Relaxed structures from a DFT study of Mo((CH3)3CNH2)(NH2) adsorbed on Mo/N-terminated β-Mo2N(001)

They can include metastable forms and reference structures, such as a clean host or a free molecule. Learned potentials proposed many of the starting structures, and made any amorphous part.

A slab (C4H13Mo73N38), relaxed in rev-vdW-DF2 with the first 72 atoms held:
128
Lattice="12.0037 0 0 -3.0009 9.0027 0 0 0 30" pbc="T T F"
Mo 1.511 1.5 6
Mo 7.512 1.5 6
Mo -1.49 4.501 6
Mo 4.511 4.501 6
Mo 1.51 7.502 6
Mo 7.512 7.502 6
N 0.01 0 6.094
N 6.012 0 6.094
N 3.011 3.001 6.094
N 9.013 3.001 6.094
N 0.01 6.002 6.094
N 6.012 6.002 6.094
Mo 4.511 1.5 6.189
Mo 10.513 1.5 6.189
Mo 1.511 4.501 6.189
Mo 7.512 4.501 6.189
Mo -1.49 7.502 6.189
Mo 4.511 7.502 6.189
Mo 3.011 0 7.997
Mo 9.013 0 7.997
Mo 0.01 3.001 7.997
Mo 6.012 3.001 7.997
Mo 3.011 6.002 7.997
Mo 9.013 6.002 7.997
N 1.511 1.5 8.091
N 7.512 1.5 8.091
N -1.49 4.501 8.091
N 4.511 4.501 8.091
N 1.51 7.502 8.091
N 7.512 7.502 8.091
Mo 0.01 0 8.185
Mo 6.012 0 8.185
Mo 3.011 3.001 8.185
Mo 9.013 3.001 8.185
Mo 0.01 6.002 8.185
Mo 6.012 6.002 8.185
Mo 4.511 1.5 9.993
Mo 10.513 1.5 9.993
Mo 1.511 4.501 9.993
Mo 7.512 4.501 9.993
Mo -1.49 7.502 9.993
Mo 4.511 7.502 9.993
N 3.011 0 10.088
N 9.013 0 10.088
N 0.01 3.001 10.088
N 6.012 3.001 10.088
N 3.011 6.002 10.088
N 9.013 6.002 10.088
Mo 1.511 1.5 10.182
Mo 7.512 1.5 10.182
Mo -1.49 4.501 10.182
Mo 4.511 4.501 10.182
Mo 1.51 7.502 10.182
Mo 7.512 7.502 10.182
Mo 0.01 0 11.99
Mo 6.012 0 11.99
Mo 3.011 3.001 11.99
Mo 9.013 3.001 11.99
Mo 0.01 6.002 11.99
Mo 6.012 6.002 11.99
N 4.511 1.5 12.084
N 10.513 1.5 12.084
N 1.511 4.501 12.084
N 7.512 4.501 12.084
N -1.49 7.502 12.084
N 4.511 7.502 12.084
Mo 3.011 0 12.178
Mo 9.013 0 12.178
Mo 0.01 3.001 12.178
Mo 6.012 3.001 12.178
Mo 3.011 6.002 12.178
Mo 9.013 6.002 12.178
N -0.01 6.011 14.03
N -0.004 0.029 14.05
N 3.023 2.998 14.067
N 9.01 3.006 14.054
Mo 4.539 4.464 14.134
N 6.018 6.002 14.054
N 3.02 8.984 14.054
Mo 1.522 1.511 14.157
Mo 7.524 1.492 14.155
Mo -1.482 4.516 14.152
Mo 1.484 4.506 14.226
Mo 1.496 7.483 14.171
Mo 7.509 7.514 14.153
Mo 4.571 7.559 14.237
Mo 4.518 1.492 14.251
Mo 10.478 1.482 14.262
Mo 7.507 4.5 14.259
Mo -1.501 7.532 14.25
Mo 3.025 0.024 16.002
Mo 6.013 2.986 15.999
Mo 3.006 5.922 16.038
Mo 8.993 6.004 15.992
Mo -2.977 8.964 16.042
Mo 6.01 8.999 15.993
Mo 6.018 0.036 16.052
Mo 0.05 3.022 16.054
Mo 8.97 2.996 16.051
Mo 2.958 3.092 16.081
Mo 0.038 5.948 16.144
Mo 6.027 6.014 16.051
N 1.523 1.473 16.292
N 7.524 1.487 16.345
N 4.583 4.486 16.292
N 10.432 4.509 16.288
N 7.507 7.518 16.338
N 1.523 7.568 16.312
Mo 1.422 4.974 17.818
N 0.4 3.194 18.199
H 0.83 2.328 18.537
H 2.052 7.398 18.633
H -0.462 3.372 18.731
H 4.452 6.95 19.212
N 1.754 6.639 19.272
H 4.076 5.227 19.41
H 0.82 6.925 19.605
C 4.085 6.199 19.93
C 2.693 6.563 20.445
H 3.075 8.708 20.459
H 4.793 6.146 20.771
H 2.127 4.503 20.864
C 2.721 7.925 21.146
C 2.16 5.476 21.38
H 1.718 8.207 21.505
H 1.144 5.717 21.732
H 3.398 7.9 22.013
H 2.81 5.377 22.26

A slab (C4H13Mo73N38), relaxed in rev-vdW-DF2 with the first 72 atoms held:
128
Lattice="12.0037 0 0 -3.0009 9.0027 0 0 0 30" pbc="T T F"
Mo 1.511 1.5 6
Mo 7.512 1.5 6
Mo -1.49 4.501 6
Mo 4.511 4.501 6
Mo 1.51 7.502 6
Mo 7.512 7.502 6
N 0.01 0 6.094
N 6.012 0 6.094
N 3.011 3.001 6.094
N 9.013 3.001 6.094
N 0.01 6.002 6.094
N 6.012 6.002 6.094
Mo 4.511 1.5 6.189
Mo 10.513 1.5 6.189
Mo 1.511 4.501 6.189
Mo 7.512 4.501 6.189
Mo -1.49 7.502 6.189
Mo 4.511 7.502 6.189
Mo 3.011 0 7.997
Mo 9.013 0 7.997
Mo 0.01 3.001 7.997
Mo 6.012 3.001 7.997
Mo 3.011 6.002 7.997
Mo 9.013 6.002 7.997
N 1.511 1.5 8.091
N 7.512 1.5 8.091
N -1.49 4.501 8.091
N 4.511 4.501 8.091
N 1.51 7.502 8.091
N 7.512 7.502 8.091
Mo 0.01 0 8.185
Mo 6.012 0 8.185
Mo 3.011 3.001 8.185
Mo 9.013 3.001 8.185
Mo 0.01 6.002 8.185
Mo 6.012 6.002 8.185
Mo 4.511 1.5 9.993
Mo 10.513 1.5 9.993
Mo 1.511 4.501 9.993
Mo 7.512 4.501 9.993
Mo -1.49 7.502 9.993
Mo 4.511 7.502 9.993
N 3.011 0 10.088
N 9.013 0 10.088
N 0.01 3.001 10.088
N 6.012 3.001 10.088
N 3.011 6.002 10.088
N 9.013 6.002 10.088
Mo 1.511 1.5 10.182
Mo 7.512 1.5 10.182
Mo -1.49 4.501 10.182
Mo 4.511 4.501 10.182
Mo 1.51 7.502 10.182
Mo 7.512 7.502 10.182
Mo 0.01 0 11.99
Mo 6.012 0 11.99
Mo 3.011 3.001 11.99
Mo 9.013 3.001 11.99
Mo 0.01 6.002 11.99
Mo 6.012 6.002 11.99
N 4.511 1.5 12.084
N 10.513 1.5 12.084
N 1.511 4.501 12.084
N 7.512 4.501 12.084
N -1.49 7.502 12.084
N 4.511 7.502 12.084
Mo 3.011 0 12.178
Mo 9.013 0 12.178
Mo 0.01 3.001 12.178
Mo 6.012 3.001 12.178
Mo 3.011 6.002 12.178
Mo 9.013 6.002 12.178
N 3.015 3.003 14.015
N 6.031 5.986 14.047
N 3.026 8.997 14.044
N 0.019 0.002 14.068
Mo 7.543 1.465 14.102
N 9.016 2.994 14.052
Mo 4.476 4.524 14.07
N 0.007 6.007 14.065
Mo 1.544 1.505 14.183
Mo 4.453 1.463 14.233
Mo -1.499 4.502 14.167
Mo 7.587 4.562 14.232
Mo 1.507 7.525 14.161
Mo 4.512 7.49 14.25
Mo 7.534 7.483 14.162
Mo 10.506 1.485 14.267
Mo 1.523 4.507 14.265
Mo -1.514 7.483 14.264
Mo -0.003 2.995 15.987
Mo 3.025 6.021 15.972
Mo 9.014 5.977 16.001
Mo 6.025 6.051 16.047
Mo 6.027 8.985 15.992
Mo 5.874 0.007 16.088
Mo 3.068 0.054 16.054
Mo 3.02 2.939 16.12
Mo 9.052 3.015 16.059
Mo 0.023 5.978 16.056
Mo 8.982 8.999 16.067
N 7.586 1.452 16.222
Mo 5.953 2.948 16.178
N 4.497 4.564 16.201
N 1.463 1.488 16.324
N 1.479 7.456 16.34
N -1.479 4.508 16.356
N 7.546 7.478 16.352
Mo 5.118 1.785 17.937
N 3.303 2.777 18.258
H 7.619 1.153 18.519
H 2.534 2.285 18.726
H 3.435 3.692 18.708
N 6.915 1.453 19.218
H 4.26 7.759 19.187
H 7.225 2.393 19.509
H 2.554 8.122 19.518
C 3.565 8.133 19.956
H 9.097 0.185 20.246
C 6.952 0.537 20.411
H 3.589 7.445 20.815
C 8.37 0.542 20.992
H 4.928 1.081 21.002
H 8.667 1.556 21.305
C 5.944 1.076 21.427
H 6.198 2.103 21.733
H 5.429 8.886 21.871
H 5.936 0.445 22.327

A slab (C4H13Mo73N38), relaxed in rev-vdW-DF2 with the first 72 atoms held:
128
Lattice="12.0037 0 0 -3.0009 9.0027 0 0 0 30" pbc="T T F"
Mo 1.511 1.5 6
Mo 7.512 1.5 6
Mo -1.49 4.501 6
Mo 4.511 4.501 6
Mo 1.51 7.502 6
Mo 7.512 7.502 6
N 0.01 0 6.094
N 6.012 0 6.094
N 3.011 3.001 6.094
N 9.013 3.001 6.094
N 0.01 6.002 6.094
N 6.012 6.002 6.094
Mo 4.511 1.5 6.189
Mo 10.513 1.5 6.189
Mo 1.511 4.501 6.189
Mo 7.512 4.501 6.189
Mo -1.49 7.502 6.189
Mo 4.511 7.502 6.189
Mo 3.011 0 7.997
Mo 9.013 0 7.997
Mo 0.01 3.001 7.997
Mo 6.012 3.001 7.997
Mo 3.011 6.002 7.997
Mo 9.013 6.002 7.997
N 1.511 1.5 8.091
N 7.512 1.5 8.091
N -1.49 4.501 8.091
N 4.511 4.501 8.091
N 1.51 7.502 8.091
N 7.512 7.502 8.091
Mo 0.01 0 8.185
Mo 6.012 0 8.185
Mo 3.011 3.001 8.185
Mo 9.013 3.001 8.185
Mo 0.01 6.002 8.185
Mo 6.012 6.002 8.185
Mo 4.511 1.5 9.993
Mo 10.513 1.5 9.993
Mo 1.511 4.501 9.993
Mo 7.512 4.501 9.993
Mo -1.49 7.502 9.993
Mo 4.511 7.502 9.993
N 3.011 0 10.088
N 9.013 0 10.088
N 0.01 3.001 10.088
N 6.012 3.001 10.088
N 3.011 6.002 10.088
N 9.013 6.002 10.088
Mo 1.511 1.5 10.182
Mo 7.512 1.5 10.182
Mo -1.49 4.501 10.182
Mo 4.511 4.501 10.182
Mo 1.51 7.502 10.182
Mo 7.512 7.502 10.182
Mo 0.01 0 11.99
Mo 6.012 0 11.99
Mo 3.011 3.001 11.99
Mo 9.013 3.001 11.99
Mo 0.01 6.002 11.99
Mo 6.012 6.002 11.99
N 4.511 1.5 12.084
N 10.513 1.5 12.084
N 1.511 4.501 12.084
N 7.512 4.501 12.084
N -1.49 7.502 12.084
N 4.511 7.502 12.084
Mo 3.011 0 12.178
Mo 9.013 0 12.178
Mo 0.01 3.001 12.178
Mo 6.012 3.001 12.178
Mo 3.011 6.002 12.178
Mo 9.013 6.002 12.178
N 11.993 0.009 14.029
N 8.999 3.03 14.05
N 6.019 0.001 14.055
N 3.02 2.982 14.054
N 0.021 5.999 14.067
N 6.009 6.006 14.054
Mo 1.536 7.468 14.13
Mo 1.497 1.48 14.169
Mo 7.507 1.512 14.154
Mo 4.569 1.556 14.238
Mo -1.48 4.513 14.157
Mo 4.524 4.493 14.155
Mo -1.517 7.506 14.223
Mo 7.521 7.516 14.153
Mo 10.502 1.528 14.25
Mo 1.515 4.492 14.252
Mo 7.476 4.481 14.262
Mo 4.506 7.501 14.26
Mo 8.993 0.001 15.991
Mo 0.025 3.029 15.999
Mo 6.009 2.997 15.994
Mo 9.026 2.96 16.041
Mo 3.012 5.988 15.999
Mo 0.008 8.922 16.049
Mo 6.025 0.014 16.055
Mo 3.015 3.036 16.051
Mo 5.968 5.998 16.051
Mo 9.05 6.023 16.052
Mo -0.048 6.094 16.084
Mo -2.95 8.943 16.142
N 7.506 1.516 16.338
N 1.518 1.568 16.311
N -1.48 4.474 16.293
N 4.523 4.487 16.345
N 1.581 7.484 16.283
N 7.431 7.512 16.29
Mo -1.578 7.964 17.827
N 9.388 6.189 18.198
H 9.81 5.32 18.541
H 1.876 1.455 18.59
H 8.517 6.365 18.718
N 1.922 0.643 19.233
H -0.38 2.075 19.375
H 11.246 0.352 19.525
H 2.917 0.557 19.479
C -0.321 1.211 20.058
C 1.123 0.935 20.474
H 1.691 3.039 20.505
H 11.068 1.428 20.945
H -2.209 7.821 20.87
C 1.722 2.162 21.17
C -1.793 8.706 21.375
H 2.77 1.983 21.456
H -0.748 8.485 21.648
H 1.157 2.404 22.082
H -2.359 8.871 22.303

A slab (C4H13Mo73N38), relaxed in rev-vdW-DF2 with the first 72 atoms held:
128
Lattice="12.0037 0 0 -3.0009 9.0027 0 0 0 30" pbc="T T F"
Mo 1.511 1.5 6
Mo 7.512 1.5 6
Mo -1.49 4.501 6
Mo 4.511 4.501 6
Mo 1.51 7.502 6
Mo 7.512 7.502 6
N 0.01 0 6.094
N 6.012 0 6.094
N 3.011 3.001 6.094
N 9.013 3.001 6.094
N 0.01 6.002 6.094
N 6.012 6.002 6.094
Mo 4.511 1.5 6.189
Mo 10.513 1.5 6.189
Mo 1.511 4.501 6.189
Mo 7.512 4.501 6.189
Mo -1.49 7.502 6.189
Mo 4.511 7.502 6.189
Mo 3.011 0 7.997
Mo 9.013 0 7.997
Mo 0.01 3.001 7.997
Mo 6.012 3.001 7.997
Mo 3.011 6.002 7.997
Mo 9.013 6.002 7.997
N 1.511 1.5 8.091
N 7.512 1.5 8.091
N -1.49 4.501 8.091
N 4.511 4.501 8.091
N 1.51 7.502 8.091
N 7.512 7.502 8.091
Mo 0.01 0 8.185
Mo 6.012 0 8.185
Mo 3.011 3.001 8.185
Mo 9.013 3.001 8.185
Mo 0.01 6.002 8.185
Mo 6.012 6.002 8.185
Mo 4.511 1.5 9.993
Mo 10.513 1.5 9.993
Mo 1.511 4.501 9.993
Mo 7.512 4.501 9.993
Mo -1.49 7.502 9.993
Mo 4.511 7.502 9.993
N 3.011 0 10.088
N 9.013 0 10.088
N 0.01 3.001 10.088
N 6.012 3.001 10.088
N 3.011 6.002 10.088
N 9.013 6.002 10.088
Mo 1.511 1.5 10.182
Mo 7.512 1.5 10.182
Mo -1.49 4.501 10.182
Mo 4.511 4.501 10.182
Mo 1.51 7.502 10.182
Mo 7.512 7.502 10.182
Mo 0.01 0 11.99
Mo 6.012 0 11.99
Mo 3.011 3.001 11.99
Mo 9.013 3.001 11.99
Mo 0.01 6.002 11.99
Mo 6.012 6.002 11.99
N 4.511 1.5 12.084
N 10.513 1.5 12.084
N 1.511 4.501 12.084
N 7.512 4.501 12.084
N -1.49 7.502 12.084
N 4.511 7.502 12.084
Mo 3.011 0 12.178
Mo 9.013 0 12.178
Mo 0.01 3.001 12.178
Mo 6.012 3.001 12.178
Mo 3.011 6.002 12.178
Mo 9.013 6.002 12.178
N 5.996 0.006 14.045
N 2.991 3.017 14.046
N 6.007 5.999 14.017
N 9.016 2.995 14.065
Mo 4.548 4.476 14.069
N 0.007 6.008 14.051
Mo 1.48 7.538 14.097
N -3 9 14.069
Mo 1.49 1.52 14.163
Mo 7.517 1.476 14.158
Mo 1.435 4.44 14.232
Mo -1.481 4.499 14.167
Mo 4.569 7.54 14.233
Mo 7.478 7.497 14.185
Mo 4.511 1.514 14.25
Mo 10.537 1.52 14.264
Mo 7.501 4.496 14.264
Mo -1.485 7.517 14.267
Mo 2.995 0.015 15.992
Mo 3.001 2.949 16.048
Mo 0.008 3.022 16
Mo 5.994 2.977 15.975
Mo 9.026 6.006 15.987
Mo 0.04 0.003 16.067
Mo 6.146 0.002 16.089
Mo 8.999 3.025 16.055
Mo -0.033 5.988 16.056
Mo 6.001 6.065 16.122
Mo 5.946 8.941 16.058
N 4.526 4.439 16.199
Mo 3.076 6.064 16.181
N 1.437 7.548 16.215
N 7.547 1.547 16.334
N 7.56 7.514 16.326
N 1.477 1.524 16.353
N 10.502 4.494 16.359
Mo 3.916 7.215 17.943
N 5.725 6.206 18.261
H 1.349 7.74 18.468
H 5.593 5.283 18.695
H 6.497 6.688 18.734
N 2.119 7.804 19.16
H 0.696 5.49 19.275
H 2.19 8.804 19.389
H 2.409 5.135 19.547
C 1.513 5.579 20.011
H -0.356 7.586 20.274
C 1.749 7.038 20.401
H 1.243 4.988 20.899
H 3.837 6.729 20.953
C 0.473 7.643 20.996
H 0.625 8.701 21.262
C 2.916 7.159 21.381
H 3.116 8.212 21.633
H 0.176 7.101 21.906
H 2.691 6.622 22.314

A slab (C4H13Mo73N38), relaxed in rev-vdW-DF2 with the first 72 atoms held:
128
Lattice="12.0037 0 0 -3.0009 9.0027 0 0 0 30" pbc="T T F"
Mo 1.511 1.5 6
Mo 7.512 1.5 6
Mo -1.49 4.501 6
Mo 4.511 4.501 6
Mo 1.51 7.502 6
Mo 7.512 7.502 6
N 0.01 0 6.094
N 6.012 0 6.094
N 3.011 3.001 6.094
N 9.013 3.001 6.094
N 0.01 6.002 6.094
N 6.012 6.002 6.094
Mo 4.511 1.5 6.189
Mo 10.513 1.5 6.189
Mo 1.511 4.501 6.189
Mo 7.512 4.501 6.189
Mo -1.49 7.502 6.189
Mo 4.511 7.502 6.189
Mo 3.011 0 7.997
Mo 9.013 0 7.997
Mo 0.01 3.001 7.997
Mo 6.012 3.001 7.997
Mo 3.011 6.002 7.997
Mo 9.013 6.002 7.997
N 1.511 1.5 8.091
N 7.512 1.5 8.091
N -1.49 4.501 8.091
N 4.511 4.501 8.091
N 1.51 7.502 8.091
N 7.512 7.502 8.091
Mo 0.01 0 8.185
Mo 6.012 0 8.185
Mo 3.011 3.001 8.185
Mo 9.013 3.001 8.185
Mo 0.01 6.002 8.185
Mo 6.012 6.002 8.185
Mo 4.511 1.5 9.993
Mo 10.513 1.5 9.993
Mo 1.511 4.501 9.993
Mo 7.512 4.501 9.993
Mo -1.49 7.502 9.993
Mo 4.511 7.502 9.993
N 3.011 0 10.088
N 9.013 0 10.088
N 0.01 3.001 10.088
N 6.012 3.001 10.088
N 3.011 6.002 10.088
N 9.013 6.002 10.088
Mo 1.511 1.5 10.182
Mo 7.512 1.5 10.182
Mo -1.49 4.501 10.182
Mo 4.511 4.501 10.182
Mo 1.51 7.502 10.182
Mo 7.512 7.502 10.182
Mo 0.01 0 11.99
Mo 6.012 0 11.99
Mo 3.011 3.001 11.99
Mo 9.013 3.001 11.99
Mo 0.01 6.002 11.99
Mo 6.012 6.002 11.99
N 4.511 1.5 12.084
N 10.513 1.5 12.084
N 1.511 4.501 12.084
N 7.512 4.501 12.084
N -1.49 7.502 12.084
N 4.511 7.502 12.084
Mo 3.011 0 12.178
Mo 9.013 0 12.178
Mo 0.01 3.001 12.178
Mo 6.012 3.001 12.178
Mo 3.011 6.002 12.178
Mo 9.013 6.002 12.178
N -0.011 6.01 14.029
N -0.005 0.03 14.05
N 3.022 2.998 14.067
N 9.009 3.005 14.054
Mo 4.539 4.465 14.134
N 6.017 6.002 14.055
N 3.019 8.984 14.055
Mo 1.521 1.512 14.158
Mo 7.524 1.492 14.155
Mo -1.482 4.515 14.152
Mo 1.483 4.505 14.227
Mo -1.502 7.532 14.25
Mo 1.495 7.482 14.172
Mo 7.508 7.514 14.154
Mo 4.571 7.559 14.237
Mo 4.518 1.491 14.251
Mo 10.478 1.482 14.262
Mo 7.506 4.5 14.26
Mo 3.025 0.023 16.002
Mo 6.013 2.986 15.999
Mo 3.007 5.924 16.042
Mo 8.992 6.004 15.992
Mo -2.977 8.964 16.042
Mo 6.009 8.998 15.994
Mo 6.018 0.034 16.052
Mo 0.049 3.022 16.055
Mo 8.969 2.996 16.051
Mo 2.958 3.091 16.081
Mo 0.034 5.95 16.142
Mo 6.025 6.015 16.052
N 1.523 1.473 16.293
N 7.523 1.487 16.346
N 4.582 4.485 16.291
N 10.431 4.508 16.287
N 7.506 7.518 16.338
N 1.521 7.566 16.314
Mo 1.419 4.976 17.813
N 0.399 3.197 18.2
H 0.83 2.332 18.541
H -0.466 3.374 18.73
H 2.099 7.372 18.674
N 1.721 6.629 19.289
H 4.427 6.763 19.397
H 3.927 5.07 19.587
H 0.781 6.958 19.555
C 3.969 6.046 20.096
C 2.574 6.505 20.52
H 3.096 8.622 20.549
H 1.842 4.493 20.916
H 4.618 5.957 20.98
C 2.645 7.87 21.215
C 1.91 5.467 21.426
H 1.641 8.221 21.502
H 0.893 5.781 21.713
H 3.258 7.81 22.126
H 2.496 5.333 22.346
